Relaxed structures from a DFT study of these cases:
- butylsilane adsorbed on methylated amorphous SiO2 (a model of SiOCH), with 2.8 Si-CH3 and 1.4 OH per nm²
- the reaction O-H* + SiH3(nBu) → O-SiH2(nBu)* + H2 (SiH3(nBu) = butylsilane) on methylated amorphous SiO2 (a model of SiOCH), with 2.8 Si-CH3 and 1.4 OH per nm²

They can include metastable forms and reference structures, such as a clean host or a free molecule. Learned potentials proposed many of the starting structures, and made any amorphous part.

A slab (C8H32O56Si30), relaxed in r2SCAN+rVV10 with the first 34 atoms held:
126
Lattice="12.0481 0 0 -0.1842 12.0409 0 0 0 32.5" pbc="T T F"
H 6.495 8.504 6
H 1.397 2.37 6.221
H 5.891 4.253 6.189
H 11.44 11.547 6.236
O 0.269 11.59 6.618
O 0.771 2.226 6.933
O 8.161 3.645 7.092
H 10.634 4.226 7.212
Si 6.606 3.958 7.436
Si 6.571 8.685 7.449
Si 0.771 0.764 7.654
O 7.192 10.182 7.744
H 2.94 4.14 7.884
Si 9.444 3.98 8.027
O 5.941 2.668 8.148
O 7.549 7.546 8.092
O 5.076 8.57 8.086
O 2.237 0.405 8.21
O 6.488 5.182 8.481
O 9.145 0.083 8.704
O 11.695 0.874 8.784
O 9.067 5.368 8.81
O 3.884 10.753 8.875
O 9.703 2.679 8.951
Si 7.654 6.183 8.968
Si 7.948 10.878 9
Si 3.326 0.06 9.346
Si 10.2 1.178 9.301
Si 4.285 9.267 9.312
O 8.806 9.659 9.647
O 2.968 8.441 9.835
O 6.863 11.426 10.101
O 5.329 9.28 10.562
O 2.308 11.819 10.685
Si 3.014 4.296 9.33
O 3.011 5.89 9.471
O 4.474 1.163 9.663
Si 5.367 2.515 9.67
O 4.381 3.743 9.991
O 1.797 3.592 10.142
O 7.303 6.467 10.514
Si 2.85 7.024 10.58
O 6.538 2.632 10.807
O 10.324 1.083 10.903
Si 9.201 9.482 11.214
O 1.406 6.797 11.287
O 11.727 3.254 11.546
O 10.678 10.029 11.485
O 4.134 7.033 11.585
Si 1.298 3.311 11.659
O 9.017 7.968 11.72
Si 7.09 11.468 11.716
Si 10.469 2.324 11.933
O 9.044 3.151 11.878
Si 4.968 8.402 11.92
Si 7.576 2.415 12.038
Si 7.671 7.093 11.951
Si 2.007 0.292 12.132
O 7.929 0.849 12.061
O 8.177 10.355 12.098
O 1.968 1.926 12.21
O 0.319 11.826 12.341
O 6.408 7.969 12.518
O 1.693 4.574 12.629
Si 1.16 6.121 12.747
O 5.862 11.27 12.747
Si 11.437 10.598 12.791
O 3.976 9.249 12.87
O 7.989 5.96 13.031
O 0.273 9.344 13.29
O 2.738 11.617 13.261
O 10.767 1.801 13.419
O 11.706 6.114 13.358
O 7.062 2.764 13.536
H 9.225 3.898 13.713
O 1.938 7.166 13.738
O 10.421 11.236 13.902
Si 3.355 10.278 13.959
Si 1.138 8.469 14.351
Si 5.96 11.255 14.415
Si 10.307 0.694 14.511
O 9.181 4.278 14.6
Si 8.516 5.772 14.563
H 8.265 10.362 14.709
O 8.76 1.007 14.822
H 7.023 9.118 14.753
O 6.209 0.741 14.93
Si 7.37 1.871 14.907
H 2.763 4.631 14.907
Si 11.3 6.472 14.935
O 9.717 6.823 14.923
O 2.259 9.502 14.88
H 3.526 1.778 15.046
O 4.524 10.724 14.953
H 1.86 2.328 15.082
H 4.436 4.231 15.125
C 7.263 10.137 15.062
O 0.071 7.836 15.386
H 6.284 5.441 15.472
C 2.708 2.05 15.721
H 11.387 4.151 15.744
C 3.52 4.465 15.68
H 6.851 7.089 15.737
C 7.151 6.039 15.75
H 4.207 7.176 15.789
O 11.102 0.895 15.903
H 12.007 0.587 15.992
H 1.832 12.039 15.994
H 0.822 5.05 16.131
C 11.783 5.111 16.071
H 7.255 10.174 16.154
C 7.247 2.778 16.494
C 3.114 3.268 16.546
H 6.344 3.387 16.547
C 2.341 0.856 16.591
Si 3.723 6.063 16.644
H 8.113 3.403 16.69
H 7.433 5.789 16.773
H 11.417 5.312 17.081
H 3.198 0.514 17.175
H 3.94 2.995 17.214
H 2.279 3.542 17.204
H 2.416 6.461 17.229
H 1.549 1.114 17.302
H 7.178 2.021 17.28
H 4.68 5.873 17.767

A slab (C8H32O56Si30), relaxed in r2SCAN+rVV10 with the first 34 atoms held:
126
Lattice="12.0481 0 0 -0.1842 12.0409 0 0 0 32.5" pbc="T T F"
H 6.495 8.504 6
H 1.397 2.37 6.221
H 5.891 4.253 6.189
H 11.44 11.547 6.236
O 0.269 11.59 6.618
O 0.771 2.226 6.933
O 8.161 3.645 7.092
H 10.634 4.226 7.212
Si 6.606 3.958 7.436
Si 6.571 8.685 7.449
Si 0.771 0.764 7.654
O 7.192 10.182 7.744
H 2.94 4.14 7.884
Si 9.444 3.98 8.027
O 5.941 2.668 8.148
O 7.549 7.546 8.092
O 5.076 8.57 8.086
O 2.237 0.405 8.21
O 6.488 5.182 8.481
O 9.145 0.083 8.704
O 11.695 0.874 8.784
O 9.067 5.368 8.81
O 3.884 10.753 8.875
O 9.703 2.679 8.951
Si 7.654 6.183 8.968
Si 7.948 10.878 9
Si 3.326 0.06 9.346
Si 10.2 1.178 9.301
Si 4.285 9.267 9.312
O 8.806 9.659 9.647
O 2.968 8.441 9.835
O 6.863 11.426 10.101
O 5.329 9.28 10.562
O 2.308 11.819 10.685
Si 3.013 4.297 9.33
O 3.008 5.891 9.476
O 4.473 1.163 9.662
Si 5.366 2.515 9.671
O 4.379 3.743 9.992
O 1.794 3.592 10.137
O 7.306 6.461 10.517
Si 2.845 7.026 10.582
O 6.529 2.629 10.818
O 10.319 1.077 10.902
Si 9.198 9.481 11.214
O 1.398 6.807 11.283
O 11.716 3.25 11.526
O 10.678 10.023 11.48
Si 1.284 3.314 11.65
O 4.128 7.036 11.589
O 9.014 7.968 11.721
Si 7.092 11.47 11.715
Si 10.46 2.324 11.925
O 9.04 3.156 11.863
Si 4.966 8.404 11.92
Si 7.58 2.413 12.039
Si 7.671 7.09 11.954
Si 2.001 0.298 12.128
O 7.937 0.849 12.058
O 8.174 10.353 12.099
O 1.961 1.933 12.205
O 0.311 11.836 12.323
O 6.405 7.965 12.517
O 1.653 4.58 12.62
Si 1.139 6.129 12.74
O 5.862 11.284 12.748
Si 11.442 10.6 12.778
O 3.98 9.259 12.869
O 7.994 5.966 13.043
O 11.68 6.145 13.342
O 0.296 9.356 13.272
O 2.726 11.622 13.263
O 10.757 1.807 13.413
O 7.094 2.757 13.547
H 3.997 3.516 13.452
O 1.926 7.159 13.741
H 9.211 3.898 13.75
O 10.427 11.23 13.892
Si 3.351 10.286 13.958
Si 1.14 8.475 14.343
Si 5.959 11.265 14.415
Si 10.322 0.688 14.503
C 3.987 3.751 14.517
O 9.165 4.287 14.634
H 3.693 4.799 14.624
Si 8.496 5.779 14.585
H 7.054 9.13 14.671
O 8.778 0.991 14.834
H 8.267 10.398 14.759
O 6.222 0.746 14.942
Si 7.396 1.865 14.919
H 2.025 2.955 14.944
H 5.011 3.652 14.876
Si 11.296 6.489 14.928
O 2.272 9.49 14.881
O 4.521 10.739 14.949
O 9.707 6.815 14.962
H 3.33 1.791 15.103
C 7.256 10.132 15.052
C 3.057 2.835 15.299
O 0.058 7.861 15.375
H 6.216 5.523 15.454
H 11.447 4.166 15.733
C 7.109 6.074 15.749
H 6.862 7.138 15.745
H 12.019 0.462 15.942
O 11.154 0.881 15.875
H 0.901 5.072 16.007
C 11.857 5.129 16.033
H 7.197 10.105 16.143
H 1.557 12.014 16.134
C 7.314 2.765 16.515
H 6.487 3.471 16.561
H 8.241 3.289 16.733
C 3.113 3.109 16.797
H 7.37 5.801 16.773
H 2.954 4.18 16.972
H 11.567 5.325 17.068
H 4.125 2.892 17.158
H 7.147 2.011 17.289
H 1.076 2.58 17.325
H 3.677 0.01 17.545
Si 2.261 0.445 17.455
C 2.096 2.304 17.615
H 1.275 11.795 18.496
H 2.186 2.553 18.678

A slab (C8H32O56Si30), relaxed in r2SCAN+rVV10 with the first 34 atoms held:
126
Lattice="12.0481 0 0 -0.1842 12.0409 0 0 0 32.5" pbc="T T F"
H 6.495 8.504 6
H 1.397 2.37 6.221
H 5.891 4.253 6.189
H 11.44 11.547 6.236
O 0.269 11.59 6.618
O 0.771 2.226 6.933
O 8.161 3.645 7.092
H 10.634 4.226 7.212
Si 6.606 3.958 7.436
Si 6.571 8.685 7.449
Si 0.771 0.764 7.654
O 7.192 10.182 7.744
H 2.94 4.14 7.884
Si 9.444 3.98 8.027
O 5.941 2.668 8.148
O 7.549 7.546 8.092
O 5.076 8.57 8.086
O 2.237 0.405 8.21
O 6.488 5.182 8.481
O 9.145 0.083 8.704
O 11.695 0.874 8.784
O 9.067 5.368 8.81
O 3.884 10.753 8.875
O 9.703 2.679 8.951
Si 7.654 6.183 8.968
Si 7.948 10.878 9
Si 3.326 0.06 9.346
Si 10.2 1.178 9.301
Si 4.285 9.267 9.312
O 8.806 9.659 9.647
O 2.968 8.441 9.835
O 6.863 11.426 10.101
O 5.329 9.28 10.562
O 2.308 11.819 10.685
Si 3.011 4.297 9.331
O 3.002 5.892 9.472
O 4.472 1.164 9.663
Si 5.366 2.516 9.67
O 4.38 3.745 9.989
O 1.798 3.594 10.147
O 7.305 6.466 10.515
Si 2.845 7.025 10.582
O 6.534 2.633 10.811
O 10.32 1.083 10.903
Si 9.2 9.483 11.214
O 1.402 6.801 11.292
O 11.723 3.252 11.541
O 10.678 10.03 11.484
O 4.133 7.031 11.582
Si 1.293 3.315 11.662
O 9.016 7.97 11.721
Si 7.091 11.468 11.714
Si 10.464 2.325 11.932
O 9.04 3.151 11.878
Si 4.967 8.399 11.916
Si 7.573 2.415 12.041
Si 7.672 7.091 11.953
Si 2.004 0.297 12.129
O 7.926 0.849 12.061
O 8.178 10.356 12.098
O 1.97 1.932 12.213
O 0.312 11.84 12.328
O 6.406 7.966 12.518
O 1.674 4.579 12.634
O 5.861 11.264 12.742
Si 1.146 6.126 12.752
Si 11.438 10.608 12.784
O 3.969 9.248 12.86
O 7.997 5.959 13.032
O 0.292 9.364 13.277
O 2.726 11.617 13.266
O 10.764 1.806 13.419
O 11.686 6.132 13.355
O 7.062 2.761 13.541
H 9.219 3.891 13.739
O 1.925 7.166 13.747
O 10.427 11.24 13.901
Si 3.351 10.277 13.951
Si 1.131 8.477 14.347
Si 5.963 11.248 14.408
Si 10.309 0.699 14.512
O 9.165 4.275 14.624
Si 8.49 5.765 14.575
H 7.045 9.115 14.729
H 8.271 10.376 14.722
O 8.759 1.003 14.817
H 2.958 4.116 14.836
O 6.211 0.732 14.924
Si 7.371 1.866 14.911
Si 11.287 6.488 14.936
O 2.266 9.494 14.884
O 4.526 10.716 14.941
H 2.106 1.77 14.96
H 4.29 2.975 14.997
O 9.695 6.807 14.954
C 7.266 10.132 15.056
H 6.22 5.432 15.423
O 0.044 7.866 15.374
C 3.414 3.385 15.507
C 7.081 6.032 15.722
H 6.784 7.082 15.69
H 11.44 4.175 15.768
O 11.096 0.903 15.906
C 2.442 2.273 15.876
H 12.015 0.634 15.988
H 0.878 5.099 16.071
C 11.834 5.146 16.066
H 7.239 10.155 16.148
H 1.612 11.621 16.214
H 1.544 2.695 16.343
H 3.971 0.843 16.352
H 3.758 3.914 16.4
C 7.246 2.759 16.506
H 6.339 3.361 16.562
H 8.11 3.384 16.709
C 3.059 1.238 16.81
H 7.335 5.792 16.754
C 2.108 0.085 17.138
H 11.512 5.351 17.089
H 7.18 1.993 17.283
H 1.202 0.467 17.628
H 3.369 1.733 17.738
H 3.955 10.329 17.747
Si 2.655 10.817 18.27
H 1.726 9.667 18.414
H 2.888 11.404 19.616

A slab (C8H32O56Si30), relaxed in r2SCAN+rVV10 with the first 34 atoms held:
126
Lattice="12.0481 0 0 -0.1842 12.0409 0 0 0 32.5" pbc="T T F"
H 6.495 8.504 6
H 1.397 2.37 6.221
H 5.891 4.253 6.189
H 11.44 11.547 6.236
O 0.269 11.59 6.618
O 0.771 2.226 6.933
O 8.161 3.645 7.092
H 10.634 4.226 7.212
Si 6.606 3.958 7.436
Si 6.571 8.685 7.449
Si 0.771 0.764 7.654
O 7.192 10.182 7.744
H 2.94 4.14 7.884
Si 9.444 3.98 8.027
O 5.941 2.668 8.148
O 7.549 7.546 8.092
O 5.076 8.57 8.086
O 2.237 0.405 8.21
O 6.488 5.182 8.481
O 9.145 0.083 8.704
O 11.695 0.874 8.784
O 9.067 5.368 8.81
O 3.884 10.753 8.875
O 9.703 2.679 8.951
Si 7.654 6.183 8.968
Si 7.948 10.878 9
Si 3.326 0.06 9.346
Si 10.2 1.178 9.301
Si 4.285 9.267 9.312
O 8.806 9.659 9.647
O 2.968 8.441 9.835
O 6.863 11.426 10.101
O 5.329 9.28 10.562
O 2.308 11.819 10.685
Si 3.015 4.296 9.33
O 3.004 5.89 9.478
O 4.473 1.164 9.662
Si 5.368 2.514 9.672
O 4.384 3.745 9.992
O 1.8 3.586 10.138
O 7.303 6.457 10.519
Si 2.842 7.027 10.584
O 6.532 2.621 10.82
O 10.324 1.078 10.902
Si 9.197 9.472 11.214
O 1.398 6.804 11.292
O 11.717 3.252 11.524
O 10.677 10.013 11.484
O 4.127 7.039 11.586
Si 1.285 3.312 11.65
O 9.008 7.959 11.722
Si 7.096 11.466 11.714
Si 10.463 2.325 11.925
O 9.044 3.156 11.859
Si 4.96 8.409 11.919
Si 7.589 2.405 12.036
Si 7.657 7.09 11.958
Si 2.002 0.296 12.129
O 7.949 0.841 12.056
O 8.174 10.346 12.098
O 1.958 1.931 12.21
O 0.314 11.829 12.323
O 6.398 7.975 12.517
O 1.658 4.576 12.621
O 5.866 11.28 12.745
Si 1.151 6.126 12.753
Si 11.442 10.595 12.779
O 3.97 9.265 12.862
O 7.95 5.976 13.067
H 4.039 4.026 13.219
O 0.298 9.352 13.274
O 2.731 11.63 13.266
O 10.763 1.808 13.413
O 11.701 6.128 13.373
O 7.114 2.74 13.548
O 1.939 7.167 13.741
H 9.212 3.937 13.776
H 4.435 5.622 13.848
O 10.43 11.231 13.893
Si 3.355 10.293 13.958
C 4.418 4.558 14.094
H 5.444 4.226 14.241
Si 1.149 8.479 14.346
Si 5.973 11.248 14.411
Si 10.341 0.691 14.51
Si 8.492 5.825 14.599
H 2.896 2.325 14.728
O 9.157 4.331 14.657
H 7.064 9.109 14.674
H 8.28 10.378 14.725
O 6.253 0.723 14.945
O 8.802 1.004 14.86
Si 7.408 1.857 14.925
Si 11.285 6.512 14.941
O 9.706 6.882 14.903
O 2.273 9.502 14.883
O 4.532 10.731 14.946
C 7.273 10.116 15.039
H 2.573 4.735 15.191
C 3.56 4.278 15.318
O 0.07 7.87 15.383
C 3.38 2.789 15.596
H 4.361 2.308 15.674
H 11.535 4.183 15.706
H 6.27 5.597 15.66
H 6.95 7.214 15.847
O 11.187 0.882 15.871
C 7.188 6.148 15.851
H 12.036 0.434 15.958
C 11.731 5.172 16.12
H 7.234 10.103 16.131
H 1.559 12.023 16.127
H 3.998 4.759 16.203
H 0.738 5.247 16.391
C 7.259 2.79 16.497
H 6.392 3.452 16.496
H 8.15 3.372 16.72
H 1.553 2.928 16.76
C 2.561 2.51 16.859
H 7.546 5.899 16.851
H 11.151 5.269 17.041
Si 2.405 0.693 17.266
H 7.111 2.054 17.29
H 3.728 0.053 17.464
H 3.015 3.016 17.72
H 1.561 0.468 18.468

A slab (C8H32O56Si30), relaxed in r2SCAN+rVV10 with the first 34 atoms held:
126
Lattice="12.0481 0 0 -0.1842 12.0409 0 0 0 32.5" pbc="T T F"
H 6.495 8.504 6
H 1.397 2.37 6.221
H 5.891 4.253 6.189
H 11.44 11.547 6.236
O 0.269 11.59 6.618
O 0.771 2.226 6.933
O 8.161 3.645 7.092
H 10.634 4.226 7.212
Si 6.606 3.958 7.436
Si 6.571 8.685 7.449
Si 0.771 0.764 7.654
O 7.192 10.182 7.744
H 2.94 4.14 7.884
Si 9.444 3.98 8.027
O 5.941 2.668 8.148
O 7.549 7.546 8.092
O 5.076 8.57 8.086
O 2.237 0.405 8.21
O 6.488 5.182 8.481
O 9.145 0.083 8.704
O 11.695 0.874 8.784
O 9.067 5.368 8.81
O 3.884 10.753 8.875
O 9.703 2.679 8.951
Si 7.654 6.183 8.968
Si 7.948 10.878 9
Si 3.326 0.06 9.346
Si 10.2 1.178 9.301
Si 4.285 9.267 9.312
O 8.806 9.659 9.647
O 2.968 8.441 9.835
O 6.863 11.426 10.101
O 5.329 9.28 10.562
O 2.308 11.819 10.685
Si 3.011 4.301 9.331
O 3.007 5.895 9.472
O 4.473 1.164 9.663
Si 5.365 2.516 9.67
O 4.379 3.745 9.99
O 1.795 3.606 10.149
O 7.307 6.467 10.515
Si 2.847 7.025 10.585
O 6.536 2.634 10.807
O 10.324 1.086 10.904
Si 9.205 9.484 11.212
O 1.409 6.795 11.303
O 10.683 10.034 11.478
O 11.728 3.257 11.552
O 4.136 7.033 11.584
Si 1.299 3.32 11.667
O 9.019 7.972 11.721
Si 7.092 11.467 11.713
Si 10.468 2.327 11.935
O 9.042 3.151 11.878
Si 4.968 8.403 11.918
Si 7.575 2.417 12.038
Si 7.674 7.095 11.952
Si 2.01 0.299 12.13
O 7.922 0.85 12.064
O 8.184 10.36 12.096
O 1.974 1.932 12.202
O 0.32 11.839 12.34
O 6.409 7.97 12.517
O 1.691 4.575 12.647
O 5.862 11.251 12.738
Si 1.162 6.122 12.768
Si 11.438 10.609 12.783
O 3.969 9.249 12.865
O 7.996 5.964 13.033
O 0.285 9.359 13.277
O 2.744 11.627 13.263
O 10.765 1.805 13.423
O 11.705 6.119 13.378
O 7.063 2.768 13.536
H 9.218 3.897 13.751
O 1.934 7.175 13.754
O 10.42 11.24 13.895
Si 3.355 10.283 13.954
Si 1.134 8.485 14.349
Si 5.97 11.238 14.404
Si 10.303 0.696 14.511
O 9.161 4.286 14.634
Si 8.494 5.779 14.576
H 7.061 9.109 14.703
H 8.281 10.374 14.7
O 8.758 1.014 14.822
H 3.071 2.271 14.775
O 6.214 0.727 14.903
Si 7.365 1.869 14.904
Si 11.29 6.495 14.95
O 9.699 6.824 14.944
O 2.26 9.514 14.884
O 4.534 10.709 14.949
H 1.35 2.575 15.031
C 7.28 10.124 15.04
H 6.224 5.469 15.436
O 0.053 7.872 15.382
C 2.302 2.407 15.539
C 7.094 6.057 15.731
H 6.811 7.111 15.709
H 11.388 4.201 15.847
H 2.028 0.295 15.898
O 11.09 0.886 15.908
H 12.004 0.604 15.989
H 2.543 3.316 16.095
H 0.843 5.099 16.134
C 11.801 5.172 16.117
H 7.262 10.138 16.132
H 4.376 0.945 16.471
C 2.252 1.206 16.472
C 7.205 2.763 16.495
H 6.287 3.35 16.533
H 8.053 3.406 16.709
H 7.352 5.807 16.761
H 11.475 5.419 17.13
C 3.57 0.987 17.209
H 1.451 1.332 17.212
H 7.139 1.999 17.275
H 3.193 10.888 17.433
H 3.769 1.865 17.836
H 6.138 11.407 17.884
C 3.405 11.759 18.062
H 2.616 11.794 18.822
Si 5.055 11.493 18.901
H 5.074 10.248 19.711
H 5.561 0.599 19.792

A slab (C8H32O56Si30), relaxed in r2SCAN+rVV10 with the first 34 atoms held:
126
Lattice="12.0481 0 0 -0.1842 12.0409 0 0 0 32.5" pbc="T T F"
H 6.495 8.504 6
H 1.397 2.37 6.221
H 5.891 4.253 6.189
H 11.44 11.547 6.236
O 0.269 11.59 6.618
O 0.771 2.226 6.933
O 8.161 3.645 7.092
H 10.634 4.226 7.212
Si 6.606 3.958 7.436
Si 6.571 8.685 7.449
Si 0.771 0.764 7.654
O 7.192 10.182 7.744
H 2.94 4.14 7.884
Si 9.444 3.98 8.027
O 5.941 2.668 8.148
O 7.549 7.546 8.092
O 5.076 8.57 8.086
O 2.237 0.405 8.21
O 6.488 5.182 8.481
O 9.145 0.083 8.704
O 11.695 0.874 8.784
O 9.067 5.368 8.81
O 3.884 10.753 8.875
O 9.703 2.679 8.951
Si 7.654 6.183 8.968
Si 7.948 10.878 9
Si 3.326 0.06 9.346
Si 10.2 1.178 9.301
Si 4.285 9.267 9.312
O 8.806 9.659 9.647
O 2.968 8.441 9.835
O 6.863 11.426 10.101
O 5.329 9.28 10.562
O 2.308 11.819 10.685
Si 3.008 4.295 9.332
O 2.998 5.889 9.481
O 4.475 1.163 9.664
Si 5.367 2.517 9.671
O 4.378 3.743 9.992
O 1.792 3.585 10.142
O 7.306 6.467 10.516
Si 2.843 7.026 10.586
O 6.54 2.639 10.809
O 10.332 1.086 10.904
Si 9.206 9.483 11.211
O 1.402 6.803 11.303
O 10.689 10.025 11.463
O 11.738 3.247 11.578
O 4.131 7.037 11.587
Si 1.31 3.312 11.667
O 9.018 7.971 11.722
Si 7.097 11.472 11.715
Si 10.475 2.316 11.947
O 9.054 3.152 11.884
Si 4.966 8.406 11.92
O 7.936 0.854 12.049
Si 7.584 2.42 12.036
Si 7.67 7.097 11.952
Si 2.016 0.296 12.132
O 8.188 10.362 12.096
O 1.992 1.93 12.211
O 0.327 11.834 12.341
O 6.407 7.974 12.517
O 1.722 4.579 12.622
Si 1.18 6.119 12.767
Si 11.451 10.592 12.767
O 5.874 11.276 12.752
O 3.98 9.257 12.872
O 7.979 5.969 13.04
O 0.301 9.342 13.252
O 2.76 11.631 13.254
O 10.758 1.776 13.431
O 11.738 6.087 13.41
O 7.072 2.763 13.537
H 9.241 3.924 13.744
O 1.956 7.179 13.743
O 10.422 11.203 13.88
Si 3.364 10.293 13.959
Si 1.154 8.487 14.336
H 3.891 2.616 14.393
Si 5.97 11.258 14.419
Si 10.298 0.652 14.504
O 9.187 4.315 14.626
Si 8.517 5.806 14.571
H 7.042 9.121 14.7
H 8.277 10.369 14.741
O 8.752 0.977 14.803
H 4.387 4.911 14.806
O 6.213 0.742 14.94
Si 7.38 1.865 14.904
H 0.969 2.672 14.855
O 9.718 6.868 14.899
O 2.263 9.524 14.878
H 2.665 4.862 15.008
Si 11.3 6.51 14.961
O 4.536 10.723 14.956
C 7.267 10.127 15.058
C 3.635 2.963 15.399
C 3.599 4.499 15.448
O 0.077 7.882 15.377
H 6.268 5.547 15.516
H 2.016 0.711 15.775
Si 1.982 2.203 15.83
C 7.169 6.1 15.779
H 6.921 7.164 15.788
O 11.072 0.793 15.916
H 11.381 4.237 15.918
H 11.906 0.331 16.027
H 4.413 2.569 16.059
C 11.726 5.228 16.206
H 4.253 7.077 16.178
H 7.228 10.12 16.15
H 0.758 5.195 16.365
C 7.313 2.786 16.486
H 6.504 3.515 16.501
H 2.554 6.876 16.589
H 8.25 3.294 16.699
H 7.465 5.823 16.791
C 3.736 5.077 16.852
C 3.569 6.591 16.878
H 1.521 2.576 17.193
H 11.268 5.488 17.164
H 7.119 2.057 17.276
H 4.715 4.802 17.263
H 2.997 4.613 17.515
H 3.757 7.001 17.871

A slab (C4H20O56Si29), relaxed in r2SCAN+rVV10 with the first 34 atoms held:
109
Lattice="12.0481 0 0 -0.1842 12.0409 0 0 0 32.5" pbc="T T F"
H 6.495 8.504 6
H 1.397 2.37 6.221
H 5.891 4.253 6.189
H 11.44 11.547 6.236
O 0.269 11.59 6.618
O 0.771 2.226 6.933
O 8.161 3.645 7.092
H 10.634 4.226 7.212
Si 6.606 3.958 7.436
Si 6.571 8.685 7.449
Si 0.771 0.764 7.654
O 7.192 10.182 7.744
H 2.94 4.14 7.884
Si 9.444 3.98 8.027
O 5.941 2.668 8.148
O 7.549 7.546 8.092
O 5.076 8.57 8.086
O 2.237 0.405 8.21
O 6.488 5.182 8.481
O 9.145 0.083 8.704
O 11.695 0.874 8.784
O 9.067 5.368 8.81
O 3.884 10.753 8.875
O 9.703 2.679 8.951
Si 7.654 6.183 8.968
Si 7.948 10.878 9
Si 3.326 0.06 9.346
Si 10.2 1.178 9.301
Si 4.285 9.267 9.312
O 8.806 9.659 9.647
O 2.968 8.441 9.835
O 6.863 11.426 10.101
O 5.329 9.28 10.562
O 2.308 11.819 10.685
Si 3.015 4.298 9.331
O 3.013 5.892 9.468
O 4.473 1.163 9.661
Si 5.366 2.514 9.669
O 4.383 3.744 9.99
O 1.801 3.598 10.151
O 7.306 6.463 10.516
Si 2.851 7.023 10.58
O 6.536 2.624 10.808
O 10.323 1.087 10.904
Si 9.204 9.48 11.212
O 1.408 6.793 11.287
O 11.726 3.259 11.544
O 10.683 10.025 11.477
O 4.136 7.031 11.582
Si 1.298 3.314 11.667
O 9.018 7.967 11.72
Si 7.093 11.466 11.714
Si 10.464 2.334 11.927
O 9.038 3.156 11.867
Si 4.968 8.402 11.919
Si 7.577 2.413 12.036
Si 7.674 7.091 11.952
Si 2.006 0.292 12.134
O 7.931 0.846 12.069
O 8.179 10.352 12.095
O 1.966 1.928 12.213
O 0.315 11.831 12.334
O 6.409 7.965 12.517
O 1.684 4.575 12.644
Si 1.157 6.123 12.75
O 5.862 11.26 12.74
Si 11.434 10.603 12.784
O 3.975 9.248 12.868
O 8.002 5.961 13.035
O 11.694 6.13 13.349
O 0.269 9.353 13.294
O 2.738 11.614 13.259
O 10.752 1.819 13.418
O 7.07 2.764 13.536
O 1.927 7.17 13.742
H 9.207 3.884 13.755
O 10.393 11.238 13.873
Si 3.353 10.279 13.959
Si 1.134 8.478 14.352
Si 5.964 11.243 14.406
Si 10.315 0.688 14.493
O 9.161 4.277 14.637
Si 8.496 5.773 14.576
H 7.064 9.115 14.706
H 8.279 10.384 14.717
O 6.226 0.726 14.92
O 8.78 1.037 14.856
Si 7.369 1.871 14.907
Si 11.299 6.481 14.928
O 2.264 9.497 14.882
O 4.532 10.712 14.948
O 9.709 6.805 14.955
C 7.275 10.13 15.046
H 6.221 5.484 15.433
O 0.06 7.846 15.385
H 11.486 4.151 15.652
C 7.097 6.063 15.729
H 6.825 7.12 15.702
O 11.253 0.754 15.811
C 11.831 5.109 16.037
H 0.873 5.092 16.109
H 7.246 10.139 16.138
H 11.158 1.512 16.391
C 7.2 2.779 16.491
H 6.282 3.367 16.516
H 8.043 3.43 16.705
H 7.35 5.814 16.76
H 11.434 5.246 17.045
H 7.125 2.026 17.279
